Relaxed structures: Pm-3m YZn(100) on Fm-3m NaF(100)

4 cells of YZn(100) on 5 of NaF(100), with [001] along [01-3]; the film is strained by +1.1% and +1.1% in the plane and −1.0% along its normal. The learned potential PET-MAD placed the film on the substrate, for up to three pairs of terminations. DFT then relaxed up to 6 Å on each side of the interface, with the rest of the substrate held and the rest of the film rigid, and the same atoms of each slab alone.

The interface (40 F, 40 Na, 16 Y and 16 Zn atoms), relaxed in r2SCAN+rVV10:
112
Lattice="3.2144 6.4288 0 -6.4288 3.2144 0 0 0 44.8" pbc="T T F"
Na -1.607 1.605 6.949
F -6.427 3.213 6.912
F -3.212 3.213 6.912
F 0.002 3.213 6.912
Na -4.821 4.819 6.949
Na -1.607 4.819 6.949
Na 1.608 4.819 6.949
F -3.212 6.427 6.912
F 0.002 6.427 6.912
Na -1.607 8.033 6.949
F -1.6 1.611 9.229
Na -6.423 3.217 9.223
Na -3.209 3.217 9.223
Na 0.006 3.217 9.223
F -4.814 4.825 9.229
F -1.6 4.825 9.229
F 1.615 4.825 9.229
Na -3.209 6.432 9.223
Na 0.006 6.432 9.223
F -1.6 8.04 9.229
F 0 0 11.517
Na -1.607 1.607 11.517
F -3.214 3.214 11.517
F 0 3.214 11.517
Na -4.822 4.822 11.517
Na -1.607 4.822 11.517
Na 1.607 4.822 11.517
F -3.214 6.429 11.517
F 0 6.429 11.517
Na -1.607 8.036 11.517
Na 0 0 13.79
F -1.607 1.607 13.79
Na -3.214 3.214 13.79
Na 0 3.214 13.79
F -4.822 4.822 13.79
F -1.607 4.822 13.79
F 1.607 4.822 13.79
Na -3.214 6.429 13.79
Na 0 6.429 13.79
F -1.607 8.036 13.79
F 0 0 16.063
Na -1.607 1.607 16.063
F -3.214 3.214 16.063
F 0 3.214 16.063
Na -4.822 4.822 16.063
Na -1.607 4.822 16.063
Na 1.607 4.822 16.063
F -3.214 6.429 16.063
F 0 6.429 16.063
Na -1.607 8.036 16.063
F -1.609 1.608 18.331
Na -6.41 3.211 18.361
Na -3.237 3.22 18.36
Na 0.002 3.236 18.36
F -4.83 4.839 18.379
F -1.626 4.816 18.379
F 1.622 4.829 18.379
Na -3.217 6.43 18.384
Na -0.007 6.409 18.36
F -1.603 8.02 18.379
Na -1.611 1.609 20.54
F -6.375 3.201 20.659
F -3.277 3.23 20.658
F 0.009 3.274 20.658
Na -1.656 4.805 20.706
Na 1.647 4.84 20.706
Na -4.844 4.868 20.706
F -3.218 6.431 20.749
F -0.019 6.373 20.659
Na -1.594 7.993 20.705
F -1.615 1.61 22.644
Na 0.048 0.112 22.94
Na -3.279 3.106 22.938
Na -0.116 3.273 22.939
Na 0.105 6.373 22.938
F -1.781 4.71 23.179
F 1.766 4.934 23.173
F -4.942 4.987 23.174
Na -3.223 6.429 23.151
F -1.498 7.868 23.19
Y 0.98 1.971 25.739
Y -1.984 4.204 25.739
Y 1.963 5.437 25.742
Y -1.004 7.671 25.732
Zn -1.62 1.605 27.365
Zn -3.225 6.427 27.37
Zn -4.838 3.21 27.701
Zn -0.013 4.818 27.702
Y 0.768 2.478 29.293
Y -2.497 3.992 29.292
Y 2.468 5.645 29.294
Y -0.795 7.158 29.292
Zn -1.621 1.604 31.09
Zn -4.836 3.211 31.09
Zn -0.014 4.818 31.09
Zn -3.228 6.426 31.09
Y 0.79 2.408 32.849
Y -2.425 4.015 32.849
Y 2.397 5.622 32.849
Y -0.818 7.229 32.849
Zn -1.619 1.606 34.588
Zn -4.833 3.213 34.588
Zn -0.011 4.82 34.588
Zn -3.226 6.427 34.588
Y 0.787 2.402 36.368
Y -2.427 4.009 36.368
Y 2.394 5.616 36.368
Y -0.82 7.224 36.368
Zn -1.62 1.598 37.927
Zn -4.834 3.205 37.927
Zn -0.013 4.812 37.927
Zn -3.227 6.42 37.927

The strained slab of Pm-3m YZn(100) alone (16 Y and 16 Zn atoms), relaxed in r2SCAN+rVV10:
32
Lattice="3.2144 6.4288 0 -6.4288 3.2144 0 0 0 25.6" pbc="T T F"
Y 0.78 2.398 6.736
Y -2.434 4.005 6.736
Y 2.387 5.613 6.736
Y -0.827 7.22 6.736
Zn -1.63 1.596 8.336
Zn -4.844 3.203 8.336
Zn -0.023 4.81 8.336
Zn -3.237 6.418 8.336
Y 0.78 2.399 10.185
Y -2.434 4.006 10.185
Y 2.387 5.613 10.185
Y -0.827 7.22 10.185
Zn -1.63 1.596 11.967
Zn -4.845 3.203 11.967
Zn -0.023 4.81 11.967
Zn -3.237 6.418 11.967
Y 0.78 2.4 13.725
Y -2.434 4.007 13.725
Y 2.388 5.614 13.725
Y -0.827 7.221 13.725
Zn -1.628 1.598 15.464
Zn -4.842 3.205 15.464
Zn -0.021 4.812 15.464
Zn -3.235 6.419 15.464
Y 0.778 2.394 17.244
Y -2.436 4.001 17.244
Y 2.385 5.608 17.244
Y -0.829 7.216 17.244
Zn -1.629 1.59 18.803
Zn -4.843 3.197 18.803
Zn -0.022 4.804 18.803
Zn -3.236 6.412 18.803

The interface (40 F, 40 Na, 16 Y and 16 Zn atoms), relaxed in r2SCAN+rVV10:
112
Lattice="3.2144 6.4288 0 -6.4288 3.2144 0 0 0 44.8" pbc="T T F"
Na -1.607 1.605 7.109
F -6.427 3.213 7.073
F -3.212 3.213 7.073
F 0.002 3.213 7.073
Na -4.821 4.819 7.109
Na -1.607 4.819 7.109
Na 1.608 4.819 7.109
F -3.212 6.427 7.073
F 0.002 6.427 7.073
Na -1.607 8.033 7.109
F -1.6 1.611 9.39
Na -6.423 3.217 9.384
Na -3.209 3.217 9.384
Na 0.006 3.217 9.384
F -4.814 4.825 9.39
F -1.6 4.825 9.39
F 1.615 4.825 9.39
Na -3.209 6.432 9.384
Na 0.006 6.432 9.384
F -1.6 8.04 9.39
F 0 0 11.678
Na -1.607 1.607 11.678
F -3.214 3.214 11.678
F 0 3.214 11.678
Na -4.822 4.822 11.678
Na -1.607 4.822 11.678
Na 1.607 4.822 11.678
F -3.214 6.429 11.678
F 0 6.429 11.678
Na -1.607 8.036 11.678
Na 0 0 13.951
F -1.607 1.607 13.951
Na -3.214 3.214 13.951
Na 0 3.214 13.951
F -4.822 4.822 13.951
F -1.607 4.822 13.951
F 1.607 4.822 13.951
Na -3.214 6.429 13.951
Na 0 6.429 13.951
F -1.607 8.036 13.951
F 0 0 16.224
Na -1.607 1.607 16.224
F -3.214 3.214 16.224
F 0 3.214 16.224
Na -4.822 4.822 16.224
Na -1.607 4.822 16.224
Na 1.607 4.822 16.224
F -3.214 6.429 16.224
F 0 6.429 16.224
Na -1.607 8.036 16.224
F -1.606 1.604 18.519
Na -6.427 3.216 18.516
Na -3.209 3.21 18.515
Na -0.001 3.21 18.507
F -4.814 4.822 18.505
F -1.606 4.824 18.502
F 1.602 4.826 18.507
Na -3.211 6.438 18.507
Na -0.002 6.436 18.517
F -1.605 8.042 18.519
Na -1.608 1.599 20.826
F -6.425 3.219 20.813
F -3.205 3.197 20.819
F -0.011 3.2 20.789
Na -4.807 4.825 20.775
Na -1.605 4.826 20.767
Na 1.599 4.827 20.78
F -3.198 6.452 20.789
F -0.005 6.452 20.826
Na -1.601 8.05 20.828
F -4.84 4.82 22.991
F -1.605 4.821 22.977
F 1.637 4.838 23
Na -6.423 3.221 23.116
Na 0.05 3.217 23.08
Na -3.187 3.316 23.139
Na -3.249 6.441 23.086
Na -0.029 6.331 23.162
F -1.647 1.55 23.261
F -1.563 8.103 23.262
Zn -1.827 1.444 25.437
Zn -1.375 8.261 25.462
Zn -0.498 4.034 25.921
Zn -2.782 5.471 25.897
Y 2.362 4.796 27.141
Y -5.625 4.764 27.173
Y -0.73 6.456 27.528
Y -2.56 3.094 27.558
Zn 0.075 3.888 29.109
Zn -3.346 5.684 29.112
Zn 1.763 7.113 29.189
Zn -1.84 8.847 29.191
Y 0.769 1.56 30.937
Y -2.445 3.167 30.937
Y 2.377 4.774 30.937
Y -0.838 6.382 30.937
Zn -0.034 3.971 32.696
Zn -3.249 5.578 32.696
Zn 1.573 7.185 32.696
Zn -1.641 8.792 32.696
Y 0.769 1.559 34.436
Y -2.445 3.166 34.436
Y 2.376 4.773 34.436
Y -0.838 6.38 34.436
Zn -0.035 3.97 36.262
Zn -3.249 5.577 36.262
Zn 1.572 7.184 36.262
Zn -1.642 8.791 36.262
Y 0.766 1.553 37.865
Y -2.448 3.16 37.865
Y 2.374 4.767 37.865
Y -0.841 6.375 37.865

The strained slab of Pm-3m YZn(100) alone (16 Y and 16 Zn atoms), relaxed in r2SCAN+rVV10:
32
Lattice="3.2144 6.4288 0 -6.4288 3.2144 0 0 0 25.6" pbc="T T F"
Zn -1.864 1.203 6.643
Zn -4.361 2.451 6.643
Zn -0.52 3.891 6.643
Zn -3.017 5.14 6.643
Y 2.381 4.779 8.037
Y 0.774 1.564 8.215
Y -0.833 6.386 8.303
Y -2.44 3.172 8.572
Zn 0.139 3.986 10.1
Zn -3.336 5.723 10.1
Zn 1.67 7.049 10.1
Zn -1.805 8.786 10.1
Y 0.774 1.565 11.884
Y -2.44 3.172 11.884
Y 2.381 4.779 11.884
Y -0.833 6.386 11.884
Zn -0.029 3.975 13.642
Zn -3.244 5.582 13.642
Zn 1.578 7.19 13.642
Zn -1.636 8.797 13.642
Y 0.774 1.563 15.383
Y -2.44 3.17 15.383
Y 2.381 4.777 15.383
Y -0.833 6.385 15.383
Zn -0.03 3.974 17.208
Zn -3.244 5.582 17.208
Zn 1.577 7.189 17.208
Zn -1.637 8.796 17.208
Y 0.771 1.557 18.811
Y -2.443 3.165 18.811
Y 2.378 4.772 18.811
Y -0.836 6.379 18.811
